Relaxed point defects in Ca3Sc3AlSi2 (Fmmm)

Each is one defect in a periodic cell, named by the atoms that it adds and removes. Nearby atoms may have rearranged, and its site needn't be the most stable one. Unless it was free, the lattice is the bulk crystal's, which may come from another functional.

One Ca vacancy (Al6Ca17Sc18Si12, net moment 2.7 μB), relaxed in r2SCAN:
53
Lattice="-9.4911 0 7.6537 0 9.5371 -7.6537 -18.9823 19.0742 -15.3073" pbc="T T T"
Ca -18.982 25.441 -20.224
Si -15.802 22.284 -17.172
Sc -20.639 20.798 -15.331
Sc -17.325 20.798 -15.331
Sc -14.307 20.808 -15.289
Sc -23.728 23.843 -15.275
Sc -20.553 23.824 -15.297
Al -18.982 19.074 -13.814
Al -12.617 19.074 -13.737
Si -22.14 22.271 -13.419
Si -25.316 25.415 -13.419
Ca -12.626 15.834 -12.623
Ca -22.052 19.074 -12.595
Ca -15.912 19.074 -12.595
Ca -25.339 22.314 -12.623
Ca -9.491 15.836 -10.361
Ca -15.794 15.786 -10.338
Si -9.491 12.888 -9.494
Si -18.982 15.723 -9.494
Si -12.671 15.864 -9.519
Al -22.2 19.074 -9.226
Sc -10.996 11.288 -7.724
Sc -7.986 11.288 -7.724
Sc -20.488 17.323 -7.724
Sc -17.477 17.323 -7.724
Sc -4.675 11.271 -7.635
Sc -17.411 14.287 -7.643
Sc -14.237 14.306 -7.621
Sc -11.062 14.325 -7.643
Sc -23.798 17.34 -7.635
Al -6.365 9.537 -6.083
Si -15.825 12.734 -5.766
Si -9.491 12.736 -5.806
Si -18.982 15.876 -5.806
Ca -6.357 6.297 -4.97
Ca -9.491 9.537 -5.017
Ca -12.626 12.777 -4.97
Ca -18.982 12.707 -4.916
Ca -3.188 6.249 -2.684
Ca -12.662 9.537 -2.688
Ca -6.321 9.537 -2.688
Ca -22.17 12.825 -2.684
Ca -15.794 12.825 -2.684
Si -3.18 3.21 -1.865
Si -6.311 6.327 -1.865
Al -15.765 9.537 -1.572
Al -9.491 9.537 -1.642
Sc -7.92 4.788 0.011
Sc -14.166 7.803 0.018
Sc -11.148 7.813 -0.023
Sc -7.834 7.813 -0.023
Si -12.649 6.341 1.888
Ca -9.491 3.238 4.946

One Sc vacancy (Al6Ca18Sc17Si12), relaxed in r2SCAN:
53
Lattice="-9.4911 0 7.6537 0 9.5371 -7.6537 -18.9823 19.0742 -15.3073" pbc="T T T"
Ca -18.964 25.37 -20.246
Si -15.819 22.293 -17.209
Sc -14.473 20.8 -15.326
Sc -20.588 23.804 -15.332
Sc -20.518 20.687 -15.244
Sc -26.901 27.041 -15.235
Al -17.424 20.688 -15.061
Al -12.722 19.061 -13.76
Al -19.001 19.058 -13.472
Si -22.099 22.248 -13.47
Si -25.338 25.425 -13.466
Ca -25.306 22.325 -12.657
Ca -12.673 15.794 -12.636
Ca -6.373 15.829 -12.645
Ca -22.156 19.09 -12.617
Ca -15.854 19.091 -12.629
Ca -9.515 15.778 -10.389
Ca -15.853 15.827 -10.338
Ca -18.998 19.07 -10.251
Ca -22.141 22.296 -10.336
Si -9.5 12.77 -9.508
Si -18.99 15.782 -9.506
Si -12.623 15.883 -9.537
Al -22.216 19.072 -9.22
Sc -4.601 11.209 -7.685
Sc -11.033 11.273 -7.656
Sc -7.979 11.298 -7.656
Sc -17.365 14.143 -7.671
Sc -14.188 14.342 -7.676
Sc -11.036 14.322 -7.665
Sc -23.836 17.285 -7.691
Sc -20.537 17.309 -7.67
Sc -17.484 17.279 -7.662
Al -6.339 9.531 -6.066
Si -15.856 12.723 -5.795
Si -9.491 12.752 -5.794
Si -19.004 15.798 -5.817
Ca -9.52 9.508 -5.089
Ca -12.652 12.74 -4.988
Ca -18.981 12.739 -4.941
Ca -3.15 6.271 -2.71
Ca -12.689 9.504 -2.699
Ca -15.858 12.767 -2.688
Si -3.069 3.129 -1.887
Si -6.407 6.391 -1.895
Al -15.84 9.528 -1.594
Sc -4.738 4.726 -0.035
Sc -7.9 4.862 -0.023
Sc -14.149 7.851 -0.019
Sc -11.144 7.829 0.083
Si -12.646 6.327 1.867
Ca -9.432 3.225 4.949
Ca -6.398 0.089 5.019

One Al vacancy (Al5Ca18Sc18Si12), relaxed in r2SCAN:
53
Lattice="-9.4911 0 7.6537 0 9.5371 -7.6537 -18.9823 19.0742 -15.3073" pbc="T T T"
Ca -18.982 25.313 -20.224
Si -15.837 22.27 -17.158
Sc -17.373 20.731 -15.382
Sc -14.359 20.778 -15.279
Sc -23.728 23.843 -15.278
Sc -20.558 23.788 -15.286
Al -12.651 19.074 -13.71
Si -22.096 22.245 -13.417
Si -25.359 25.441 -13.417
Ca -12.639 15.831 -12.613
Ca -22.177 19.074 -12.611
Ca -15.787 19.074 -12.611
Ca -25.326 22.318 -12.613
Ca -9.491 15.847 -10.365
Ca -15.816 15.822 -10.317
Ca -18.982 19.074 -10.243
Si -9.491 12.772 -9.503
Si -18.982 15.839 -9.503
Si -12.637 15.879 -9.504
Al -22.156 19.074 -9.237
Sc -4.623 11.241 -7.625
Sc -11.011 11.289 -7.648
Sc -7.971 11.289 -7.648
Sc -17.406 14.251 -7.632
Sc -14.237 14.306 -7.625
Sc -11.067 14.361 -7.632
Sc -20.503 17.323 -7.648
Sc -17.462 17.323 -7.648
Sc -23.85 17.37 -7.625
Al -6.331 9.537 -6.056
Si -15.868 12.708 -5.763
Si -9.491 12.78 -5.794
Si -18.982 15.831 -5.794
Ca -6.343 6.294 -4.96
Ca -9.491 9.537 -5.041
Ca -12.639 12.78 -4.96
Ca -18.982 12.836 -4.917
Ca -3.167 6.285 -2.663
Ca -12.647 9.537 -2.686
Ca -6.335 9.537 -2.686
Ca -22.149 12.789 -2.663
Ca -15.816 12.789 -2.663
Si -3.145 3.196 -1.851
Si -6.346 6.341 -1.851
Al -9.491 9.537 -1.812
Al -15.809 9.537 -1.583
Sc -1.609 1.657 -0.075
Sc -11.1 7.88 -0.075
Sc -7.882 7.88 -0.075
Sc -7.915 4.823 0.022
Sc -14.114 7.833 0.028
Si -12.605 6.366 1.891
Ca -9.491 3.227 4.942

One Si vacancy (Al6Ca18Sc18Si11), relaxed in r2SCAN:
53
Lattice="-9.4911 0 7.6537 0 9.5371 -7.6537 -18.9823 19.0742 -15.3073" pbc="T T T"
Ca -18.982 25.369 -20.246
Si -15.818 22.292 -17.184
Sc -20.65 23.774 -15.387
Sc -20.634 20.749 -15.31
Sc -17.331 20.749 -15.31
Sc -14.313 20.79 -15.303
Al -18.982 19.057 -13.656
Al -12.645 19.067 -13.66
Si -22.129 22.315 -13.445
Si -25.331 25.398 -13.441
Ca -22.137 19.059 -12.659
Ca -15.828 19.059 -12.659
Ca -12.818 15.829 -12.617
Ca -25.322 22.331 -12.623
Ca -9.491 15.845 -10.377
Ca -22.139 22.321 -10.358
Ca -15.806 15.841 -10.33
Ca -18.982 19.099 -10.289
Si -9.491 12.77 -9.547
Si -12.644 15.859 -9.539
Si -18.982 15.846 -9.374
Al -22.148 19.076 -9.301
Sc -11.007 11.272 -7.671
Sc -7.975 11.272 -7.671
Sc -17.315 14.237 -7.733
Sc -14.196 14.309 -7.665
Sc -11.057 14.32 -7.669
Sc -23.814 17.364 -7.666
Sc -20.536 17.415 -7.687
Sc -17.428 17.415 -7.687
Sc -4.67 11.253 -7.649
Al -6.337 9.53 -6.007
Si -15.835 12.778 -5.792
Si -9.491 12.777 -5.79
Ca -6.164 6.292 -4.964
Ca -9.491 9.739 -4.991
Ca -18.982 12.653 -4.979
Ca -12.643 12.794 -4.969
Ca -3.176 6.304 -2.676
Ca -12.651 9.528 -2.663
Ca -6.331 9.528 -2.663
Ca -15.826 12.784 -2.705
Si -3.164 3.218 -1.877
Si -6.339 6.322 -1.885
Al -9.491 9.526 -1.667
Al -15.816 9.539 -1.648
Sc -7.926 4.782 -0.015
Sc -4.786 4.772 -0.012
Sc -14.15 7.827 -0.012
Sc -11.131 7.817 -0.012
Sc -7.852 7.817 -0.012
Si -12.633 6.324 1.867
Ca -9.491 3.233 4.974
